Relaxed structures from a DFT study of CH2NH adsorbed on Al-terminated RuAl(100)

They can include metastable forms and reference structures, such as a clean host or a free molecule. Learned potentials proposed many of the starting structures, and made any amorphous part.

A slab (Al48CH3NRu36), relaxed in rev-vdW-DF2 with the first 48 atoms held:
89
Lattice="10.7907 0 0 -4.1503 9.9606 0 0 0 25" pbc="T T F"
Al 0 0 6
Al 4.15 0.83 6
Al 8.3 1.66 6
Al 1.66 2.49 6
Al 5.81 3.32 6
Al -0.83 4.15 6
Al 3.32 4.98 6
Al 7.471 5.81 6
Al 0.83 6.64 6
Al 4.98 7.471 6
Al -1.66 8.3 6
Al 2.49 9.131 6
Ru 2.075 0.415 7.496
Ru 6.225 1.245 7.496
Ru -0.415 2.075 7.496
Ru 3.735 2.905 7.496
Ru 7.886 3.735 7.496
Ru 1.245 4.565 7.496
Ru 5.395 5.395 7.496
Ru -1.245 6.225 7.496
Ru 2.905 7.056 7.496
Ru 7.055 7.886 7.496
Ru 0.415 8.716 7.496
Ru 4.565 9.546 7.496
Al 0 0 8.993
Al 4.15 0.83 8.993
Al 8.3 1.66 8.993
Al 1.66 2.49 8.993
Al 5.81 3.32 8.993
Al -0.83 4.15 8.993
Al 3.32 4.98 8.993
Al 7.471 5.81 8.993
Al 0.83 6.64 8.993
Al 4.98 7.471 8.993
Al -1.66 8.3 8.993
Al 2.49 9.131 8.993
Ru 2.075 0.415 10.489
Ru 6.225 1.245 10.489
Ru -0.415 2.075 10.489
Ru 3.735 2.905 10.489
Ru 7.886 3.735 10.489
Ru 1.245 4.565 10.489
Ru 5.395 5.395 10.489
Ru -1.245 6.225 10.489
Ru 2.905 7.056 10.489
Ru 7.055 7.886 10.489
Ru 0.415 8.716 10.489
Ru 4.565 9.546 10.489
Al 5.875 3.322 11.948
Al 10.773 0.003 11.966
Al 4.173 0.779 11.973
Al 8.291 1.651 11.985
Al 1.608 2.49 11.968
Al -0.811 4.153 11.978
Al 3.3 5.044 11.971
Al 7.467 5.809 11.968
Al 0.834 6.661 12.005
Al 4.964 7.472 11.978
Al -1.641 8.286 11.973
Al 2.48 9.113 12.004
Ru 3.749 2.925 13.295
Ru 2.081 0.414 13.466
Ru 7.913 3.739 13.515
Ru 5.367 5.385 13.529
Ru -1.247 6.229 13.537
Ru 7.051 7.881 13.517
Ru 4.556 9.54 13.536
Ru 6.177 1.24 13.605
Ru -0.409 2.071 13.558
Ru 1.285 4.544 13.562
Ru 2.909 7.012 13.608
Ru 0.403 8.764 13.622
Al 5.811 3.341 14.734
Al 8.293 1.662 14.794
Al -0.797 4.155 14.802
Al 7.453 5.798 14.783
Al 0.822 6.628 14.814
Al 4.985 7.458 14.813
Al -1.681 8.328 14.802
Al 2.499 9.111 14.837
Al -4.131 9.958 14.78
Al 1.712 2.454 14.865
Al 4.01 1.047 14.958
Al 3.352 4.825 15.033
N 2.965 2.231 16.365
C 3.428 3.627 16.756
H 2.654 1.712 17.199
H 4.447 3.581 17.197
H 2.765 4 17.559

A slab (Al48CH3NRu36), relaxed in rev-vdW-DF2 with the first 48 atoms held:
89
Lattice="10.7907 0 0 -4.1503 9.9606 0 0 0 25" pbc="T T F"
Al 0 0 6
Al 4.15 0.83 6
Al 8.3 1.66 6
Al 1.66 2.49 6
Al 5.81 3.32 6
Al -0.83 4.15 6
Al 3.32 4.98 6
Al 7.471 5.81 6
Al 0.83 6.64 6
Al 4.98 7.471 6
Al -1.66 8.3 6
Al 2.49 9.131 6
Ru 2.075 0.415 7.496
Ru 6.225 1.245 7.496
Ru -0.415 2.075 7.496
Ru 3.735 2.905 7.496
Ru 7.886 3.735 7.496
Ru 1.245 4.565 7.496
Ru 5.395 5.395 7.496
Ru -1.245 6.225 7.496
Ru 2.905 7.056 7.496
Ru 7.055 7.886 7.496
Ru 0.415 8.716 7.496
Ru 4.565 9.546 7.496
Al 0 0 8.993
Al 4.15 0.83 8.993
Al 8.3 1.66 8.993
Al 1.66 2.49 8.993
Al 5.81 3.32 8.993
Al -0.83 4.15 8.993
Al 3.32 4.98 8.993
Al 7.471 5.81 8.993
Al 0.83 6.64 8.993
Al 4.98 7.471 8.993
Al -1.66 8.3 8.993
Al 2.49 9.131 8.993
Ru 2.075 0.415 10.489
Ru 6.225 1.245 10.489
Ru -0.415 2.075 10.489
Ru 3.735 2.905 10.489
Ru 7.886 3.735 10.489
Ru 1.245 4.565 10.489
Ru 5.395 5.395 10.489
Ru -1.245 6.225 10.489
Ru 2.905 7.056 10.489
Ru 7.055 7.886 10.489
Ru 0.415 8.716 10.489
Ru 4.565 9.546 10.489
Al -0.001 0.013 11.976
Al 4.151 0.821 11.976
Al 8.305 1.666 11.977
Al 1.661 2.482 11.973
Al 5.823 3.324 11.976
Al -0.841 4.133 11.98
Al 3.325 4.982 11.971
Al 7.462 5.808 11.973
Al 0.838 6.653 11.979
Al 4.971 7.467 11.976
Al -1.66 8.306 11.971
Al 2.49 9.13 11.972
Ru 2.077 0.409 13.535
Ru 6.229 1.245 13.527
Ru 3.746 2.901 13.529
Ru 1.222 4.579 13.474
Ru 5.389 5.395 13.534
Ru -1.224 6.209 13.473
Ru 2.878 7.051 13.545
Ru 7.048 7.894 13.53
Ru 0.421 8.688 13.545
Ru 4.564 9.549 13.527
Ru -0.417 2.107 13.557
Ru 7.916 3.745 13.556
Al -0.002 0.022 14.795
Al 4.153 0.808 14.792
Al 8.305 1.667 14.809
Al 1.66 2.522 14.777
Al 5.831 3.327 14.794
Al 3.275 4.974 14.781
Al 7.5 5.822 14.776
Al 4.959 7.465 14.792
Al -1.648 8.256 14.781
Al 2.488 9.127 14.804
Al 0.806 6.605 15.021
Al -0.805 4.188 15.058
N 0.446 6.074 16.745
C -0.361 4.855 16.93
H 0.194 4.083 17.507
H -1.285 5.064 17.511
H 0.74 6.518 17.617
